Relaxed structures from a DFT study of the aqueous cleavage of the Ge-O bond of Ge(OH)3-OH by H3PO4; 3 further explicit waters

They can include metastable forms and fragments. Learned potentials proposed many of the starting structures.

The reactants' complex (1 Ge, 13 H, 11 O and 1 P atoms, singlet), relaxed in B3LYP-D4 in a continuum of water:
26
pbc="F F F"
O 0.773 0.983 1.372
Ge -0.797 1.811 1.125
O -0.707 2.587 -0.464
O -1.087 3.04 2.367
O -2.155 0.702 1.327
O 1.403 -1.643 -1.759
P 1.382 -0.099 -1.928
O 2.312 0.062 -3.197
O 2.189 0.576 -0.762
O 0.018 0.493 -2.085
O 0.536 -1.508 2.402
O -2.102 -0.813 -0.937
O -0.203 -2.581 -0.06
H 0.681 0.1 1.821
H -0.434 1.918 -1.141
H -0.356 3.675 2.449
H -2.241 0.116 0.531
H 0.756 -2.043 -1.037
H 2.417 0.975 -3.517
H 1.649 0.756 0.082
H 1.356 -1.879 2.768
H -0.126 -1.617 3.103
H -2.866 -0.953 -1.517
H -1.426 -0.33 -1.472
H 0.045 -2.248 0.834
H -1.017 -2.082 -0.306

The products' complex (1 Ge, 13 H, 11 O and 1 P atoms, singlet), relaxed in B3LYP-D4 in a continuum of water:
26
pbc="F F F"
O -2.506 1.862 1.081
Ge -1.367 1.191 -0.07
O -0.144 2.397 -0.472
O -2.258 0.596 -1.467
O -2.306 0.617 3.458
O 1.552 0.522 1.746
P 0.512 -0.658 1.688
O -0.038 -0.93 3.036
O 1.215 -1.924 1.078
O -0.57 -0.28 0.617
O -0.598 -1.092 -2.887
O 1.723 -1.449 -1.458
O 2.276 1.116 -0.71
H -2.451 1.405 1.97
H 0.735 1.992 -0.672
H -1.688 0.017 -2.033
H -3.056 0.021 3.604
H 1.93 0.796 0.852
H -1.521 0.025 3.374
H 1.437 -1.829 0.095
H -1.062 -1.932 -3.041
H -0.398 -0.754 -3.776
H 0.899 -1.383 -2.003
H 2.326 -2.034 -1.943
H 3.137 1.491 -0.948
H 2.222 0.217 -1.12

An intermediate (1 Ge, 13 H, 11 O and 1 P atoms, singlet), relaxed in B3LYP-D4 in a continuum of water:
26
pbc="F F F"
O -1.53 -0.824 2.892
Ge -0.559 -0.45 1.358
O -1.075 -1.917 0.426
O 0.99 -0.477 2.293
O -1.42 1.11 0.978
O 0.179 2.379 -0.59
P 1.062 1.132 -1.006
O 2.539 1.477 -0.59
O 0.552 -0.081 -0.224
O 1.06 0.937 -2.497
O -2.06 -1.599 -2.043
O -0.27 -0.827 -3.609
O 2.776 1.53 1.989
H -2.484 -0.847 2.722
H -1.663 -2.463 0.971
H 0.801 -0.682 3.224
H -1.961 1.411 1.725
H -0.542 2.095 0.055
H 2.688 1.54 0.416
H 0.31 -1.584 -3.805
H -1.709 -1.702 -1.115
H -2.764 -0.934 -1.986
H 0.312 -0.079 -3.125
H -1.02 -1.156 -2.94
H 3.642 1.223 2.299
H 2.146 0.788 2.183

An intermediate (1 Ge, 13 H, 11 O and 1 P atoms, singlet), relaxed in B3LYP-D4 in a continuum of water:
26
pbc="F F F"
O -0.621 -2.449 1.765
Ge 0.161 -1.071 0.955
O 0.383 -0.048 2.456
O 1.88 -1.146 0.432
O -0.171 -2.144 -0.846
O -0.978 0.104 0.184
P -0.921 1.526 -0.475
O 0.58 1.998 -0.449
O -1.525 1.51 -1.835
O -1.674 2.509 0.475
O -1.08 2.138 2.939
O -0.262 -0.612 -3.007
O 2.088 0.426 -1.858
H -0.889 -3.137 1.136
H 0.834 -0.519 3.173
H 2.438 -0.695 1.088
H 0.498 -2.83 -1.012
H -1.465 2.4 1.477
H 1.208 1.444 -1.036
H -0.834 0.156 -2.76
H -1.863 1.9 3.459
H -0.55 1.299 2.854
H -0.215 -1.588 -1.684
H -0.61 -0.972 -3.837
H 1.417 0.036 -2.458
H 2.17 -0.236 -1.134

An intermediate (1 Ge, 13 H, 11 O and 1 P atoms, singlet), relaxed in B3LYP-D4 in a continuum of water:
26
pbc="F F F"
O -0.901 -2.427 1.636
Ge -0.007 -1.291 0.6
O 0.315 -0.047 2.312
O 1.781 -1.305 0.472
O -0.302 -2.178 -0.971
O -0.977 0.129 0.038
P -0.809 1.585 -0.507
O 0.709 1.972 -0.426
O -1.226 1.518 -2.023
O -1.643 2.56 0.237
O -1.672 1.59 2.829
O -0.018 -0.545 -3.082
O 2.262 0.377 -1.734
H -0.932 -2.15 2.565
H 0.642 -0.472 3.122
H 2.206 -0.845 1.213
H 0.178 -3.02 -1.015
H -1.742 2.049 1.957
H 1.356 1.384 -0.962
H -0.811 0.742 -2.527
H -1.434 2.282 3.466
H -0.454 0.557 2.575
H -0.156 -1.25 -2.392
H -0.273 -0.927 -3.936
H 1.628 0.037 -2.402
H 2.279 -0.324 -1.045
